Relaxed structures from a DFT study of Cl at the coincidence interface of Ir(111) with N-terminated TiN(111)

They can include metastable forms and reference structures, such as a clean host or a free molecule. Learned potentials proposed many of the starting structures, and made any amorphous part.

A slab (ClIr92N52Ti39), relaxed in r2SCAN with the first 42 atoms held:
184
Lattice="10.8748 0 0 -5.4374 9.4178 0 0 0 32.82" pbc="T T F"
Ti 7.55 0.943 12.436
Ti 2.505 2.425 12.401
Ti 5.468 3.04 12.425
Ti 3.389 5.272 12.439
Ti 1.255 7.512 12.445
Ti 4.16 8.182 12.442
Ti -3.866 8.955 12.449
Ti 4.538 0.226 12.466
Ti -0.409 1.743 12.467
Ti 8.428 3.881 12.514
Ti 0.479 4.67 12.451
Ti 6.262 5.952 12.511
Ti -1.74 6.808 12.533
N 2.851 0.74 13.329
N 0.884 2.955 13.33
N 3.794 3.553 13.324
N 10.812 0.065 13.394
N 5.825 1.366 13.387
N 6.695 4.219 13.409
N -1.159 5.136 13.415
N 1.765 5.807 13.392
N 4.616 6.474 13.442
N -3.465 7.292 13.416
N -0.461 7.974 13.44
N 8.801 2.199 13.454
N 2.506 8.688 13.609
Ir -0.15 0.739 15.307
Ir 2.589 0.84 15.314
Ir 7.947 0.832 15.347
Ir 5.299 0.951 15.302
Ir -1.645 3.09 15.284
Ir 1.109 3.146 15.314
Ir 3.842 3.274 15.309
Ir 6.533 3.368 15.304
Ir -0.319 5.431 15.304
Ir 2.393 5.567 15.305
Ir 5.172 5.687 15.282
Ir -4.112 7.881 15.308
Ir -1.414 7.909 15.284
Ir 1.184 7.924 15.351
Ir 3.858 7.929 15.352
Ir -2.922 5.562 15.462
N 2.925 0.715 6.504
N 5.857 1.442 6.509
N 8.78 2.173 6.516
N 0.831 2.898 6.504
N 3.767 3.619 6.501
N 6.696 4.344 6.516
N -1.258 5.071 6.519
N 1.671 5.795 6.51
N 4.605 6.517 6.514
N -3.348 7.238 6.519
N -0.422 7.961 6.517
N 2.508 8.689 6.512
N 5.434 9.413 6.512
Ti 1.253 1.207 7.239
Ti 4.18 1.926 7.235
Ti 2.092 4.101 7.236
Ti 5.021 4.828 7.249
Ti 2.931 7 7.25
Ti 9.198 0.482 7.252
Ti 7.103 2.653 7.256
Ti -0.842 3.379 7.256
Ti -2.929 5.551 7.268
Ti 0 6.269 7.261
Ti 5.859 7.729 7.259
Ti -2.092 8.445 7.256
Ti 0.834 9.167 7.252
N 4.594 0.233 8.787
N 7.529 0.961 8.792
N -0.42 1.693 8.787
N 2.508 2.41 8.778
N 5.444 3.137 8.788
N 8.366 3.868 8.808
N 0.41 4.591 8.793
N 3.35 5.306 8.783
N 6.28 6.03 8.807
N -1.682 6.755 8.812
N 1.252 7.483 8.793
N 4.181 8.206 8.792
N -3.767 8.923 8.794
Ti 10.838 0.026 9.909
Ti 2.919 0.705 9.874
Ti 5.848 1.399 9.902
Ti 8.75 2.167 9.927
Ti 0.819 2.911 9.877
Ti 3.782 3.62 9.864
Ti 6.695 4.333 9.918
Ti -1.253 5.077 9.928
Ti 1.712 5.805 9.904
Ti 4.616 6.545 9.922
Ti -3.357 7.244 9.926
Ti -0.401 7.939 9.932
Ti 2.51 8.686 9.914
N 9.194 0.479 11.139
N 1.239 1.211 11.084
N 4.182 1.914 11.078
N 7.115 2.635 11.124
N -0.839 3.385 11.118
N 2.102 4.108 11.08
N 5.026 4.821 11.108
N 0.012 6.287 11.13
N 2.932 7.006 11.136
N 5.836 7.729 11.127
N -2.102 8.445 11.119
N 0.84 9.166 11.138
N -2.929 5.551 11.16
Ir 1.197 0.066 17.502
Ir 3.903 0.078 17.517
Ir 6.586 0.08 17.54
Ir 9.321 0.064 17.532
Ir -0.203 2.393 17.502
Ir 2.516 2.421 17.492
Ir 7.917 2.404 17.502
Ir 5.212 2.454 17.505
Ir -1.57 4.726 17.54
Ir 1.135 4.744 17.501
Ir 3.849 4.79 17.505
Ir 6.552 4.807 17.537
Ir -2.875 7.147 17.547
Ir -0.175 7.114 17.513
Ir 2.505 7.116 17.533
Ir 5.24 7.162 17.497
Ir 1.157 1.637 19.722
Ir 3.869 1.647 19.741
Ir 9.311 1.633 19.719
Ir 6.587 1.655 19.72
Ir -0.208 3.987 19.724
Ir 2.512 3.987 19.733
Ir 5.236 4.001 19.742
Ir 7.949 3.994 19.729
Ir 1.158 6.335 19.733
Ir 3.878 6.349 19.731
Ir 6.594 6.347 19.737
Ir -2.927 8.69 19.744
Ir 2.524 8.689 19.725
Ir 5.245 8.697 19.71
Ir -1.573 6.338 19.752
Ir -0.202 8.699 19.753
Ir 7.943 0.844 21.948
Ir -0.21 0.856 21.94
Ir -1.567 3.2 21.947
Ir 1.167 3.206 21.948
Ir 6.582 3.201 21.95
Ir 3.872 7.912 21.95
Ir 2.513 0.859 21.959
Ir 5.236 0.856 21.958
Ir 3.878 3.205 21.968
Ir -0.2 5.549 21.958
Ir -2.924 5.557 21.979
Ir 2.52 5.568 21.963
Ir 5.24 5.565 21.975
Ir -4.28 7.92 21.965
Ir -1.556 7.914 21.972
Ir 1.166 7.909 21.962
Ir 6.576 0.056 24.13
Ir 9.304 0.085 24.142
Ir 2.541 2.436 24.149
Ir 7.957 2.405 24.145
Ir 1.186 4.788 24.138
Ir 1.137 0.036 24.177
Ir 3.858 0.048 24.157
Ir -0.219 2.414 24.155
Ir 5.236 2.474 24.203
Ir -1.6 4.775 24.181
Ir 3.913 4.798 24.198
Ir 6.571 4.792 24.199
Ir -2.961 7.109 24.183
Ir -0.225 7.121 24.155
Ir 2.562 7.108 24.197
Ir 5.238 7.108 24.192
Ir 1.177 1.643 26.291
Ir 3.856 1.601 26.29
Ir 6.624 1.645 26.268
Ir 8.052 3.76 26.268
Ir 2.442 3.947 26.275
Ir -0.186 4.005 26.29
Ir -1.548 6.303 26.347
Ir 1.119 6.345 26.288
Ir -2.953 8.729 26.348
Ir -0.158 8.724 26.311
Ir 2.539 8.718 26.268
Ir 5.084 8.905 26.268
Cl -2.898 7.141 28.116

A slab (ClIr93N52Ti39), relaxed in r2SCAN with the first 42 atoms held:
185
Lattice="10.8748 0 0 -5.4374 9.4178 0 0 0 32.82" pbc="T T F"
Ti 7.55 0.943 12.436
Ti 2.505 2.425 12.401
Ti 5.468 3.04 12.425
Ti 3.389 5.272 12.439
Ti 1.255 7.512 12.445
Ti 4.16 8.182 12.442
Ti -3.866 8.955 12.449
Ti 4.538 0.226 12.466
Ti -0.409 1.743 12.467
Ti 8.428 3.881 12.514
Ti 0.479 4.67 12.451
Ti 6.262 5.952 12.511
Ti -1.74 6.808 12.533
N 2.851 0.74 13.329
N 0.884 2.955 13.33
N 3.794 3.553 13.324
N 10.812 0.065 13.394
N 5.825 1.366 13.387
N 6.695 4.219 13.409
N -1.159 5.136 13.415
N 1.765 5.807 13.392
N 4.616 6.474 13.442
N -3.465 7.292 13.416
N -0.461 7.974 13.44
N 8.801 2.199 13.454
N 2.506 8.688 13.609
Ir -0.15 0.739 15.307
Ir 2.589 0.84 15.314
Ir 7.947 0.832 15.347
Ir 5.299 0.951 15.302
Ir -1.645 3.09 15.284
Ir 1.109 3.146 15.314
Ir 3.842 3.274 15.309
Ir 6.533 3.368 15.304
Ir -0.319 5.431 15.304
Ir 2.393 5.567 15.305
Ir 5.172 5.687 15.282
Ir -4.112 7.881 15.308
Ir -1.414 7.909 15.284
Ir 1.184 7.924 15.351
Ir 3.858 7.929 15.352
Ir -2.922 5.562 15.462
Cl -0.431 7.958 4.756
N 2.921 0.704 6.509
N 5.871 1.438 6.514
N 8.783 2.176 6.51
N 0.834 2.894 6.499
N 3.775 3.608 6.497
N 6.702 4.354 6.512
N -1.246 5.073 6.525
N 1.661 5.784 6.515
N 4.594 6.516 6.509
N -3.351 7.251 6.523
N -0.419 7.96 6.463
N 2.503 8.698 6.514
N 5.432 9.413 6.506
Ti 1.242 1.211 7.25
Ti 4.186 1.922 7.244
Ti 2.103 4.082 7.245
Ti 9.208 0.49 7.261
Ti 7.115 2.671 7.264
Ti -0.839 3.367 7.266
Ti 5.021 4.828 7.253
Ti -2.928 5.556 7.276
Ti 0.023 6.186 7.33
Ti 2.928 6.996 7.257
Ti 5.839 7.729 7.267
Ti -2.172 8.468 7.319
Ti 0.898 9.226 7.316
N 4.597 0.223 8.775
N 7.524 0.956 8.769
N -0.421 1.691 8.77
N 2.511 2.414 8.767
N 5.443 3.136 8.779
N 8.362 3.868 8.797
N 0.408 4.595 8.772
N 3.35 5.307 8.773
N 6.281 6.028 8.798
N -1.675 6.763 8.799
N 1.241 7.485 8.779
N 4.183 8.201 8.78
N -3.759 8.922 8.773
Ti 10.847 0.024 9.912
Ti 2.921 0.715 9.893
Ti 5.844 1.402 9.921
Ti 8.745 2.155 9.929
Ti 0.814 2.924 9.886
Ti 3.78 3.624 9.866
Ti 6.691 4.33 9.918
Ti -1.265 5.075 9.947
Ti 1.716 5.813 9.922
Ti 4.617 6.541 9.922
Ti -3.357 7.235 9.945
Ti -0.405 7.941 9.926
Ti 2.514 8.677 9.931
N 9.196 0.48 11.137
N 1.239 1.211 11.082
N 4.18 1.915 11.079
N 7.115 2.633 11.124
N -0.839 3.384 11.117
N 2.101 4.107 11.08
N 5.026 4.821 11.108
N 0.012 6.286 11.131
N 2.934 7.005 11.14
N 5.837 7.729 11.126
N -2.103 8.447 11.122
N 0.841 9.166 11.141
N -2.93 5.55 11.161
Ir 1.195 0.067 17.503
Ir 3.901 0.079 17.518
Ir 6.59 0.082 17.528
Ir 9.326 0.065 17.527
Ir -0.204 2.394 17.505
Ir 2.516 2.421 17.495
Ir 7.919 2.41 17.498
Ir 5.213 2.456 17.503
Ir -1.57 4.728 17.542
Ir 1.135 4.745 17.504
Ir 3.849 4.79 17.509
Ir 6.552 4.806 17.538
Ir -2.876 7.148 17.547
Ir -0.175 7.114 17.514
Ir 2.507 7.117 17.532
Ir 5.239 7.162 17.5
Ir 1.156 1.637 19.725
Ir 3.873 1.646 19.742
Ir 6.591 1.645 19.716
Ir 9.309 1.633 19.723
Ir -0.21 3.986 19.728
Ir 2.51 3.987 19.735
Ir 5.235 3.996 19.744
Ir 7.948 3.988 19.732
Ir -1.568 6.343 19.748
Ir 1.159 6.338 19.734
Ir 6.588 6.345 19.732
Ir 3.871 6.35 19.734
Ir -2.92 8.693 19.741
Ir -0.189 8.707 19.742
Ir 2.519 8.698 19.721
Ir 5.239 8.7 19.714
Ir -4.278 7.921 21.948
Ir -0.209 0.852 21.95
Ir 2.512 0.86 21.963
Ir 5.243 0.852 21.959
Ir 7.955 0.852 21.954
Ir -1.569 3.202 21.957
Ir 1.163 3.204 21.956
Ir 3.874 3.2 21.972
Ir 6.58 3.211 21.954
Ir -0.2 5.549 21.963
Ir -2.922 5.56 21.962
Ir 2.514 5.568 21.967
Ir 5.235 5.563 21.971
Ir -1.564 7.911 21.977
Ir 1.165 7.92 21.963
Ir 3.878 7.908 21.954
Ir 1.133 0.065 24.147
Ir 3.891 0.069 24.146
Ir 1.174 4.784 24.148
Ir -2.926 7.13 24.139
Ir -0.192 7.14 24.143
Ir 6.608 0.077 24.161
Ir 9.313 0.072 24.176
Ir -0.237 2.404 24.188
Ir 2.531 2.43 24.16
Ir 7.952 2.42 24.18
Ir 5.228 2.466 24.198
Ir -1.58 4.757 24.153
Ir 3.879 4.78 24.199
Ir 6.541 4.772 24.197
Ir 2.55 7.107 24.194
Ir 5.206 7.092 24.191
Ir 1.173 1.6 26.3
Ir 3.845 1.604 26.306
Ir 6.618 1.667 26.287
Ir 2.385 3.916 26.294
Ir -0.227 4.026 26.299
Ir 7.922 3.959 26.29
Ir -1.55 6.345 26.325
Ir 1.112 6.336 26.304
Ir 6.707 6.416 26.293
Ir -2.915 8.71 26.328
Ir -0.168 8.719 26.328
Ir 2.554 8.706 26.286
Ir 5.191 8.692 26.289

A slab (ClIr92N52Ti39), relaxed in r2SCAN with the first 42 atoms held:
184
Lattice="10.8748 0 0 -5.4374 9.4178 0 0 0 32.82" pbc="T T F"
Ti 7.55 0.943 12.436
Ti 2.505 2.425 12.401
Ti 5.468 3.04 12.425
Ti 3.389 5.272 12.439
Ti 1.255 7.512 12.445
Ti 4.16 8.182 12.442
Ti -3.866 8.955 12.449
Ti 4.538 0.226 12.466
Ti -0.409 1.743 12.467
Ti 8.428 3.881 12.514
Ti 0.479 4.67 12.451
Ti 6.262 5.952 12.511
Ti -1.74 6.808 12.533
N 2.851 0.74 13.329
N 0.884 2.955 13.33
N 3.794 3.553 13.324
N 10.812 0.065 13.394
N 5.825 1.366 13.387
N 6.695 4.219 13.409
N -1.159 5.136 13.415
N 1.765 5.807 13.392
N 4.616 6.474 13.442
N -3.465 7.292 13.416
N -0.461 7.974 13.44
N 8.801 2.199 13.454
N 2.506 8.688 13.609
Ir -0.15 0.739 15.307
Ir 2.589 0.84 15.314
Ir 7.947 0.832 15.347
Ir 5.299 0.951 15.302
Ir -1.645 3.09 15.284
Ir 1.109 3.146 15.314
Ir 3.842 3.274 15.309
Ir 6.533 3.368 15.304
Ir -0.319 5.431 15.304
Ir 2.393 5.567 15.305
Ir 5.172 5.687 15.282
Ir -4.112 7.881 15.308
Ir -1.414 7.909 15.284
Ir 1.184 7.924 15.351
Ir 3.858 7.929 15.352
Ir -2.922 5.562 15.462
N 2.924 0.715 6.504
N 5.857 1.442 6.509
N 8.78 2.174 6.516
N 0.831 2.898 6.504
N 3.767 3.619 6.5
N 6.696 4.344 6.516
N -1.259 5.071 6.519
N 1.671 5.795 6.51
N 4.605 6.518 6.514
N -3.348 7.238 6.519
N -0.422 7.961 6.517
N 2.508 8.69 6.512
N 5.434 9.413 6.511
Ti 1.253 1.207 7.239
Ti 4.18 1.926 7.234
Ti 2.092 4.101 7.235
Ti 5.02 4.828 7.249
Ti 2.931 7 7.25
Ti 9.198 0.483 7.252
Ti 7.103 2.654 7.256
Ti -0.842 3.379 7.256
Ti -2.929 5.551 7.268
Ti 0 6.269 7.261
Ti 5.859 7.729 7.259
Ti -2.092 8.445 7.256
Ti 0.834 9.168 7.251
N 4.594 0.233 8.787
N 7.529 0.961 8.792
N -0.42 1.693 8.787
N 2.507 2.411 8.778
N 5.444 3.137 8.788
N 8.366 3.868 8.808
N 0.41 4.59 8.793
N 3.35 5.306 8.782
N 6.28 6.029 8.807
N -1.682 6.755 8.812
N 1.251 7.483 8.794
N 4.181 8.206 8.792
N -3.767 8.923 8.794
Ti 10.838 0.026 9.908
Ti 2.919 0.705 9.874
Ti 5.848 1.399 9.902
Ti 8.749 2.166 9.927
Ti 0.819 2.911 9.877
Ti 3.781 3.62 9.864
Ti 6.695 4.334 9.918
Ti -1.253 5.077 9.928
Ti 1.711 5.805 9.905
Ti 4.616 6.544 9.922
Ti -3.357 7.244 9.927
Ti -0.402 7.938 9.932
Ti 2.51 8.685 9.914
N 9.194 0.479 11.139
N 1.239 1.211 11.084
N 4.182 1.914 11.078
N 7.115 2.634 11.123
N -0.84 3.384 11.118
N 2.101 4.108 11.08
N 5.026 4.822 11.108
N 0.012 6.287 11.13
N 2.932 7.006 11.136
N 5.836 7.729 11.126
N -2.101 8.445 11.119
N 0.84 9.166 11.138
N -2.93 5.551 11.16
Ir 1.194 0.067 17.503
Ir 3.9 0.076 17.52
Ir 6.59 0.082 17.528
Ir 9.326 0.064 17.525
Ir -0.205 2.396 17.502
Ir 2.516 2.421 17.493
Ir 7.917 2.412 17.497
Ir 5.212 2.457 17.501
Ir -1.572 4.734 17.539
Ir 1.136 4.746 17.502
Ir 3.849 4.791 17.508
Ir 6.552 4.81 17.541
Ir -0.178 7.115 17.514
Ir 2.507 7.115 17.531
Ir 5.238 7.161 17.503
Ir -2.872 7.149 17.556
Ir 1.154 1.643 19.722
Ir 3.871 1.648 19.736
Ir 6.59 1.647 19.712
Ir 9.308 1.633 19.716
Ir -0.208 3.988 19.72
Ir 2.512 3.99 19.742
Ir 5.232 3.998 19.745
Ir 7.946 3.991 19.727
Ir 1.161 6.337 19.73
Ir 3.871 6.348 19.738
Ir 6.582 6.343 19.748
Ir -2.928 8.703 19.749
Ir -0.19 8.707 19.74
Ir 2.52 8.696 19.718
Ir 5.234 8.698 19.713
Ir -1.563 6.34 19.762
Ir 2.507 0.846 21.948
Ir 5.24 0.839 21.943
Ir 7.958 0.849 21.946
Ir -0.214 0.853 21.941
Ir -1.567 3.205 21.941
Ir 1.163 3.209 21.953
Ir 3.868 3.189 21.969
Ir 6.579 3.212 21.952
Ir -2.922 5.561 21.966
Ir -0.201 5.555 21.954
Ir 2.516 5.56 21.994
Ir 5.228 5.56 21.998
Ir -4.285 7.922 21.955
Ir -1.564 7.91 21.987
Ir 1.162 7.914 21.956
Ir 3.874 7.901 21.962
Ir 1.135 0.084 24.147
Ir 6.607 0.078 24.143
Ir 5.237 2.438 24.142
Ir -1.567 4.768 24.148
Ir -2.934 7.14 24.147
Ir -0.197 7.135 24.141
Ir 3.872 0.096 24.151
Ir 9.311 0.065 24.163
Ir -0.221 2.426 24.162
Ir 2.503 2.442 24.155
Ir 7.962 2.424 24.159
Ir 3.875 4.736 24.227
Ir 1.187 4.773 24.191
Ir 6.559 4.773 24.192
Ir 2.541 7.089 24.205
Ir 5.206 7.092 24.206
Ir 3.875 1.63 26.307
Ir 1.079 1.675 26.272
Ir 6.671 1.671 26.268
Ir 7.942 3.946 26.277
Ir -0.199 3.953 26.278
Ir -1.564 6.339 26.318
Ir 1.045 6.418 26.296
Ir 6.702 6.421 26.297
Ir 2.556 8.72 26.283
Ir 5.187 8.718 26.284
Ir -2.933 8.757 26.319
Ir -0.189 8.758 26.318
Cl 3.879 4.059 26.72

A slab (ClIr93N52Ti39), relaxed in r2SCAN with the first 42 atoms held:
185
Lattice="10.8748 0 0 -5.4374 9.4178 0 0 0 32.82" pbc="T T F"
Ti 7.55 0.943 12.436
Ti 2.505 2.425 12.401
Ti 5.468 3.04 12.425
Ti 3.389 5.272 12.439
Ti 1.255 7.512 12.445
Ti 4.16 8.182 12.442
Ti -3.866 8.955 12.449
Ti 4.538 0.226 12.466
Ti -0.409 1.743 12.467
Ti 8.428 3.881 12.514
Ti 0.479 4.67 12.451
Ti 6.262 5.952 12.511
Ti -1.74 6.808 12.533
N 2.851 0.74 13.329
N 0.884 2.955 13.33
N 3.794 3.553 13.324
N 10.812 0.065 13.394
N 5.825 1.366 13.387
N 6.695 4.219 13.409
N -1.159 5.136 13.415
N 1.765 5.807 13.392
N 4.616 6.474 13.442
N -3.465 7.292 13.416
N -0.461 7.974 13.44
N 8.801 2.199 13.454
N 2.506 8.688 13.609
Ir -0.15 0.739 15.307
Ir 2.589 0.84 15.314
Ir 7.947 0.832 15.347
Ir 5.299 0.951 15.302
Ir -1.645 3.09 15.284
Ir 1.109 3.146 15.314
Ir 3.842 3.274 15.309
Ir 6.533 3.368 15.304
Ir -0.319 5.431 15.304
Ir 2.393 5.567 15.305
Ir 5.172 5.687 15.282
Ir -4.112 7.881 15.308
Ir -1.414 7.909 15.284
Ir 1.184 7.924 15.351
Ir 3.858 7.929 15.352
Ir -2.922 5.562 15.462
Cl 4.191 1.918 3.462
Ti 4.183 1.925 5.663
N 2.919 0.711 6.388
N 5.862 1.441 6.395
N 3.764 3.629 6.382
N 0.004 0.007 6.528
N 8.76 2.184 6.534
N 0.831 2.894 6.512
N 6.691 4.346 6.524
N -1.26 5.072 6.536
N 1.671 5.775 6.526
N 4.609 6.507 6.529
N -3.332 7.25 6.535
N -0.42 7.964 6.524
N 2.495 8.693 6.527
Ti 1.297 1.214 7.22
Ti 7.049 2.643 7.24
Ti 2.126 4.062 7.218
Ti 5.001 4.788 7.227
Ti -2.077 8.496 7.236
Ti 0.806 9.203 7.231
Ti 9.194 0.487 7.257
Ti -0.855 3.376 7.274
Ti -2.928 5.564 7.285
Ti 0.009 6.261 7.278
Ti 2.929 6.996 7.254
Ti 5.863 7.731 7.265
N 4.61 0.167 8.845
N 7.501 0.968 8.774
N -0.44 1.697 8.798
N 2.442 2.429 8.832
N 5.494 3.182 8.845
N 8.374 3.878 8.823
N 0.398 4.594 8.807
N 3.356 5.279 8.763
N 6.294 6.045 8.817
N -1.678 6.747 8.827
N 1.257 7.466 8.803
N 4.18 8.206 8.793
N -3.748 8.944 8.774
Ti 2.94 0.733 9.811
Ti 5.816 1.41 9.835
Ti 3.788 3.586 9.799
Ti 10.831 0.043 9.906
Ti 8.738 2.171 9.932
Ti 0.818 2.912 9.883
Ti 6.698 4.339 9.924
Ti -1.252 5.072 9.934
Ti 1.716 5.792 9.906
Ti 4.635 6.54 9.922
Ti -3.346 7.256 9.931
Ti -0.407 7.934 9.936
Ti 2.5 8.671 9.908
N 9.189 0.478 11.134
N 1.231 1.207 11.086
N 4.182 1.916 11.06
N 7.114 2.634 11.128
N -0.856 3.385 11.131
N 2.102 4.108 11.083
N 5.028 4.831 11.109
N 0.022 6.279 11.139
N 2.934 7.005 11.131
N 5.838 7.734 11.122
N -2.1 8.444 11.123
N 0.845 9.164 11.135
N -2.924 5.564 11.173
Ir 1.195 0.067 17.503
Ir 3.901 0.08 17.518
Ir 6.59 0.082 17.529
Ir 9.326 0.065 17.527
Ir -0.204 2.394 17.505
Ir 2.516 2.421 17.495
Ir 7.919 2.41 17.498
Ir 5.213 2.456 17.502
Ir -1.57 4.728 17.543
Ir 1.135 4.746 17.504
Ir 3.849 4.791 17.509
Ir 6.552 4.806 17.539
Ir -2.876 7.149 17.547
Ir -0.175 7.114 17.515
Ir 2.507 7.118 17.532
Ir 5.238 7.162 17.501
Ir 1.156 1.637 19.725
Ir 3.873 1.646 19.742
Ir 6.591 1.646 19.716
Ir 9.309 1.633 19.722
Ir -0.21 3.986 19.728
Ir 2.51 3.987 19.735
Ir 5.234 3.997 19.744
Ir 7.948 3.989 19.732
Ir -1.568 6.343 19.748
Ir 1.159 6.338 19.734
Ir 6.588 6.346 19.732
Ir 3.871 6.351 19.734
Ir -2.92 8.693 19.74
Ir -0.189 8.707 19.742
Ir 2.519 8.699 19.721
Ir 5.239 8.7 19.714
Ir -4.277 7.921 21.948
Ir -0.209 0.853 21.95
Ir 2.512 0.861 21.963
Ir 5.243 0.852 21.958
Ir 7.955 0.852 21.954
Ir -1.569 3.203 21.957
Ir 1.163 3.205 21.956
Ir 3.874 3.2 21.972
Ir 6.58 3.211 21.953
Ir -0.2 5.549 21.963
Ir -2.922 5.56 21.962
Ir 2.514 5.569 21.967
Ir 5.236 5.563 21.972
Ir -1.563 7.911 21.977
Ir 1.165 7.92 21.963
Ir 3.878 7.909 21.954
Ir 1.133 0.066 24.147
Ir 3.891 0.069 24.146
Ir 1.175 4.785 24.148
Ir -2.926 7.131 24.139
Ir -0.191 7.141 24.143
Ir 6.608 0.078 24.161
Ir 9.313 0.073 24.175
Ir -0.237 2.405 24.189
Ir 2.531 2.431 24.16
Ir 7.952 2.42 24.18
Ir 5.228 2.466 24.197
Ir -1.579 4.758 24.153
Ir 3.88 4.781 24.2
Ir 6.541 4.773 24.198
Ir 2.55 7.107 24.193
Ir 5.207 7.093 24.191
Ir 1.175 1.601 26.3
Ir 3.845 1.605 26.306
Ir 6.618 1.668 26.287
Ir 2.386 3.917 26.294
Ir -0.227 4.028 26.3
Ir 7.924 3.959 26.29
Ir -1.55 6.345 26.325
Ir 1.113 6.338 26.304
Ir 6.707 6.416 26.293
Ir -2.915 8.711 26.328
Ir -0.167 8.72 26.328
Ir 2.555 8.706 26.286
Ir 5.191 8.694 26.289

A slab (Ir93N52Ti39), relaxed in r2SCAN with the first 42 atoms held:
184
Lattice="10.8748 0 0 -5.4374 9.4178 0 0 0 32.82" pbc="T T F"
Ti 7.55 0.943 12.436
Ti 2.505 2.425 12.401
Ti 5.468 3.04 12.425
Ti 3.389 5.272 12.439
Ti 1.255 7.512 12.445
Ti 4.16 8.182 12.442
Ti -3.866 8.955 12.449
Ti 4.538 0.226 12.466
Ti -0.409 1.743 12.467
Ti 8.428 3.881 12.514
Ti 0.479 4.67 12.451
Ti 6.262 5.952 12.511
Ti -1.74 6.808 12.533
N 2.851 0.74 13.329
N 0.884 2.955 13.33
N 3.794 3.553 13.324
N 10.812 0.065 13.394
N 5.825 1.366 13.387
N 6.695 4.219 13.409
N -1.159 5.136 13.415
N 1.765 5.807 13.392
N 4.616 6.474 13.442
N -3.465 7.292 13.416
N -0.461 7.974 13.44
N 8.801 2.199 13.454
N 2.506 8.688 13.609
Ir -0.15 0.739 15.307
Ir 2.589 0.84 15.314
Ir 7.947 0.832 15.347
Ir 5.299 0.951 15.302
Ir -1.645 3.09 15.284
Ir 1.109 3.146 15.314
Ir 3.842 3.274 15.309
Ir 6.533 3.368 15.304
Ir -0.319 5.431 15.304
Ir 2.393 5.567 15.305
Ir 5.172 5.687 15.282
Ir -4.112 7.881 15.308
Ir -1.414 7.909 15.284
Ir 1.184 7.924 15.351
Ir 3.858 7.929 15.352
Ir -2.922 5.562 15.462
Ti 4.182 1.925 5.791
N 2.928 0.723 6.389
N 5.847 1.442 6.394
N 3.77 3.614 6.382
N 0.005 0.015 6.523
N 8.748 2.185 6.53
N 0.827 2.895 6.51
N 6.695 4.347 6.522
N -1.259 5.071 6.53
N 1.676 5.763 6.522
N 4.616 6.501 6.525
N -3.324 7.258 6.53
N -0.419 7.959 6.521
N 2.488 8.688 6.522
Ti 2.104 4.066 7.248
Ti 9.187 0.487 7.27
Ti 1.27 1.221 7.251
Ti 7.064 2.66 7.27
Ti -0.864 3.378 7.29
Ti 5.022 4.809 7.26
Ti -2.92 5.569 7.3
Ti 0.011 6.252 7.293
Ti 2.932 6.99 7.267
Ti 5.867 7.736 7.277
Ti -2.068 8.473 7.268
Ti 0.814 9.174 7.262
N 4.61 0.164 8.838
N 7.503 0.966 8.763
N -0.435 1.693 8.779
N 2.44 2.429 8.826
N 5.496 3.183 8.839
N 8.371 3.874 8.803
N 0.403 4.591 8.788
N 3.357 5.28 8.752
N 6.289 6.042 8.798
N -1.679 6.75 8.806
N 1.258 7.47 8.784
N 4.18 8.206 8.78
N -3.75 8.943 8.763
Ti 2.938 0.731 9.825
Ti 5.818 1.406 9.85
Ti 3.79 3.584 9.814
Ti 10.831 0.038 9.915
Ti 8.744 2.166 9.941
Ti 0.821 2.914 9.896
Ti 6.7 4.332 9.936
Ti -1.251 5.076 9.944
Ti 1.719 5.799 9.916
Ti 4.628 6.538 9.929
Ti -3.354 7.251 9.942
Ti -0.409 7.936 9.946
Ti 2.503 8.674 9.919
N 9.191 0.477 11.136
N 1.233 1.206 11.086
N 4.181 1.915 11.062
N 7.115 2.633 11.128
N -0.854 3.384 11.128
N 2.102 4.107 11.083
N 5.027 4.83 11.109
N 0.02 6.278 11.136
N 2.934 7.004 11.134
N 5.838 7.732 11.123
N -2.1 8.444 11.122
N 0.844 9.165 11.136
N -2.923 5.563 11.169
Ir 1.195 0.067 17.503
Ir 3.901 0.079 17.518
Ir 6.59 0.082 17.529
Ir 9.326 0.064 17.527
Ir -0.204 2.394 17.505
Ir 2.516 2.421 17.496
Ir 7.919 2.41 17.498
Ir 5.213 2.456 17.502
Ir -1.571 4.728 17.543
Ir 1.135 4.745 17.504
Ir 3.849 4.79 17.509
Ir 6.552 4.806 17.538
Ir -2.876 7.148 17.547
Ir -0.175 7.114 17.514
Ir 2.507 7.117 17.532
Ir 5.238 7.162 17.501
Ir 1.155 1.636 19.725
Ir 3.872 1.646 19.742
Ir 6.59 1.645 19.716
Ir 9.309 1.632 19.722
Ir -0.21 3.986 19.728
Ir 2.509 3.987 19.735
Ir 5.234 3.996 19.744
Ir 7.948 3.988 19.732
Ir -1.568 6.342 19.749
Ir 1.158 6.338 19.734
Ir 6.588 6.345 19.732
Ir 3.871 6.35 19.734
Ir -2.92 8.693 19.741
Ir -0.19 8.707 19.742
Ir 2.518 8.698 19.722
Ir 5.238 8.7 19.714
Ir -4.278 7.92 21.948
Ir -0.21 0.852 21.951
Ir 2.511 0.86 21.963
Ir 5.242 0.851 21.959
Ir 7.954 0.851 21.954
Ir -1.57 3.202 21.957
Ir 1.162 3.204 21.956
Ir 3.874 3.199 21.972
Ir 6.579 3.21 21.954
Ir -0.201 5.548 21.963
Ir -2.923 5.559 21.962
Ir 2.513 5.568 21.967
Ir 5.235 5.562 21.972
Ir -1.564 7.91 21.977
Ir 1.164 7.919 21.963
Ir 3.877 7.907 21.954
Ir 1.132 0.064 24.147
Ir 3.89 0.068 24.146
Ir 1.174 4.783 24.148
Ir -2.927 7.13 24.139
Ir -0.192 7.14 24.143
Ir 6.607 0.076 24.161
Ir 9.312 0.072 24.176
Ir -0.238 2.403 24.189
Ir 2.53 2.43 24.16
Ir 7.951 2.419 24.18
Ir 5.228 2.465 24.198
Ir -1.58 4.757 24.153
Ir 3.879 4.78 24.2
Ir 6.54 4.771 24.198
Ir 2.549 7.106 24.194
Ir 5.206 7.092 24.191
Ir 1.173 1.599 26.3
Ir 3.844 1.603 26.306
Ir 6.617 1.667 26.287
Ir 2.385 3.915 26.295
Ir -0.228 4.026 26.3
Ir 7.922 3.958 26.29
Ir -1.551 6.344 26.325
Ir 1.112 6.336 26.304
Ir 6.706 6.415 26.293
Ir -2.916 8.71 26.328
Ir -0.168 8.718 26.329
Ir 2.554 8.705 26.286
Ir 5.19 8.692 26.29
